Relaxed point defects in CaSbPd6 (Fm-3m)

Each is one defect in a periodic cell, named by the atoms that it adds and removes. Nearby atoms may have rearranged, and its site needn't be the most stable one. Unless it was free, the lattice is the bulk crystal's, which may come from another functional.

One interstitial H atom (CaHPd6Sb), relaxed in r2SCAN with the lattice free:
9
Lattice="4.0607 0 -4.0607 -4.0607 -4.0607 0 0 4.0607 -4.0607" pbc="T T T"
Pd 1.901 1.899 -7.979
Ca 3.931 3.929 -7.99
Pd 1.901 -0.121 -5.96
Pd -0.119 1.899 -5.96
Pd 3.921 1.899 -5.96
Pd 1.901 3.918 -5.96
Sb -0.129 -0.132 -3.929
Pd 1.901 1.899 -3.94
H -2.16 -2.162 -1.899
